Relaxed surfaces of Cu2SnSe2S (Cmc21)

Miller indices refer to the conventional cell with roughly a = 12.0 Å, b = 6.9 Å, c = 6.6 Å. A slab's termination, or an adsorbate's site, needn't be the most stable one. Unless it was free, the lattice is the bulk crystal's, which may come from another functional.

A (111) slab (24 Cu, 12 S, 24 Se and 12 Sn atoms), relaxed in r2SCAN+rVV10 with the first 28 atoms held:
72
Lattice="9.4326 0 0 -4.4773 12.7048 0 0 0 27.3954" pbc="T T F"
Cu 0.872 5.865 11.338
Cu 3.349 12.218 11.338
S 6.035 3.792 11.512
S -0.92 10.144 11.512
Se 2.145 3.966 12.109
Cu 6.329 5.964 12.062
Se 4.623 10.318 12.109
Cu -0.626 12.316 12.062
Cu 0.747 2.089 12.727
Cu 3.224 8.441 12.727
Se -0.867 6.27 12.938
Se 1.61 12.623 12.938
Sn 6.41 2.351 13.55
Sn -0.545 8.703 13.55
Se 2.296 0.491 13.66
Se 4.773 6.844 13.66
Sn 3.286 4.865 14.18
Sn -3.669 11.217 14.18
Se -0.717 2.796 14.49
Se 1.761 9.148 14.49
Cu -0.527 5.144 15.045
Cu 1.95 11.497 15.045
S 4.655 3.036 15.252
S -2.3 9.389 15.252
Cu 3.323 1.27 15.71
Cu 5.8 7.622 15.71
S 1.532 5.549 15.884
S 4.009 11.901 15.884
Se 6.304 2.448 7.643
Se -0.029 8.527 7.629
S 0.676 2.275 7.671
Cu 1.78 4.058 8.353
Se -2.983 10.888 8.414
Se 3.873 4.888 8.543
Cu 4.282 10.205 8.766
Cu 5.62 0.653 8.867
Cu -1.382 7.186 8.892
Sn 3.912 7.512 8.866
Sn 1.471 0.586 9.217
Sn 8.083 2.946 9.302
Se -0.123 5.23 9.262
Se 2.33 11.371 9.301
Sn 0.809 9.374 9.795
Se 3.751 1.164 10.225
Se 6.199 7.414 10.221
Cu 3.975 3.632 10.574
Cu -3.026 9.789 10.572
S -0.286 1.248 10.925
S 2.211 7.638 10.911
Cu 8.807 1.356 16.403
Cu 1.713 7.718 16.403
Se 0.146 12.084 16.488
Se 7.168 5.761 16.56
Cu 5.627 3.917 17.119
Cu -1.346 10.275 17.14
Se 3.948 8.187 17.192
Se 1.573 1.744 17.299
Se 7.076 2.134 17.833
Cu 5.122 6.281 17.826
Se 0.002 8.403 17.878
Sn 1.948 4.193 17.999
Sn 4.471 10.567 17.975
Sn 5.58 0.235 18.722
Cu 2.456 0.414 19.011
Se 4.239 4.481 19.013
Cu 1.358 9.781 18.996
Se -2.713 10.873 19.006
Cu -1.053 3.44 19.087
Sn -1.611 6.659 19.063
S 0.312 4.938 19.693
S 2.75 11.249 19.653
S 4.081 0.759 20.429
